Relaxed crystal structures

ScSI (Pmmn), relaxed in HSE06+D3:
{"group": "Pmmn", "origin": 2, "cell": {"a": 3.852, "b": 5.029, "c": 8.612}, "sites": [["Sc", "2a", 0.25, 0.25, 0.1143], ["S", "2b", 0.25, 0.75, 0.082], ["I", "2b", 0.25, 0.75, 0.6426]]}

ScOI (Pmmn), relaxed in HSE06+D3:
{"group": "Pmmn", "origin": 2, "cell": {"a": 3.667, "b": 3.926, "c": 9.188}, "sites": [["Sc", "2a", 0.25, 0.25, 0.0959], ["O", "2b", 0.25, 0.75, 0.0255], ["I", "2b", 0.25, 0.75, 0.6663]]}

LaOI (P4/nmm), relaxed in HSE06+D3:
{"group": "P4/nmm", "origin": 2, "cell": {"a": 4.112, "c": 8.748}, "sites": [["La", "2c", 0.25, 0.25, 0.1351], ["O", "2a", 0.75, 0.25, 0], ["I", "2c", 0.25, 0.25, 0.6562]]}

SrIF (P4/nmm), relaxed in HSE06+D3:
{"group": "P4/nmm", "origin": 2, "cell": {"a": 4.218, "c": 8.483}, "sites": [["Sr", "2c", 0.25, 0.25, 0.1568], ["F", "2a", 0.75, 0.25, 0], ["I", "2c", 0.25, 0.25, 0.659]]}

BaIF (P4/nmm), relaxed in HSE06+D3:
{"group": "P4/nmm", "origin": 2, "cell": {"a": 4.593, "c": 7.857}, "sites": [["Ba", "2c", 0.25, 0.25, 0.173], ["F", "2a", 0.75, 0.25, 0], ["I", "2c", 0.25, 0.25, 0.6473]]}

CaIF (P4/nmm), relaxed in HSE06+D3:
{"group": "P4/nmm", "origin": 2, "cell": {"a": 3.964, "c": 8.752}, "sites": [["Ca", "2c", 0.25, 0.25, 0.1438], ["F", "2a", 0.75, 0.25, 0], ["I", "2c", 0.25, 0.25, 0.6711]]}

BeIF (Cmc21), relaxed in HSE06+D3:
{"group": "Cmc2_1", "cell": {"a": 3.827, "b": 14.789, "c": 4.685}, "sites": [["Be", "4a", 0, 0.057, 0.297], ["F", "4a", 0, 0.028, -0.0156], ["I", "4a", 0, 0.6515, 0.405]]}

BeIF (P21/c), relaxed in HSE06+D3:
{"group": "P2_1/c", "cell": {"a": 7.362, "b": 4.69, "c": 8.93, "beta": 111.8}, "sites": [["Be", "4e", -0.0002, 0.1124, 0.1569], ["F", "4e", -0.0001, 0.4256, 0.2024], ["I", "4e", 0.2795, 0.0008, 0.0854]]}

BeIF (P21/c), relaxed in HSE06+D3:
{"group": "P2_1/c", "cell": {"a": 6.655, "b": 4.546, "c": 9.548, "beta": 112.7}, "sites": [["Be", "4e", -0.0005, 0.0032, 0.1577], ["F", "4e", -0.0851, 0.2541, 0.2267], ["I", "4e", 0.2818, 0.1754, 0.0751]]}

BeIF (C2221), relaxed in HSE06+D3:
{"group": "C222_1", "cell": {"a": 4.603, "b": 12.092, "c": 4.378}, "sites": [["Be", "4a", 0.3053, 0, 0], ["I", "4b", 0, 0.1389, 0.25], ["F", "4b", 0, 0.4499, 0.25]]}

BeIF (P21/c), relaxed in r2SCAN+rVV10:
{"group": "P2_1/c", "cell": {"a": 6.772, "b": 4.568, "c": 9.567, "beta": 112.33}, "sites": [["Be", "4e", -0.0005, 0.0021, 0.1577], ["F", "4e", -0.0833, 0.2525, 0.2275], ["I", "4e", 0.2789, 0.1777, 0.0746]]}
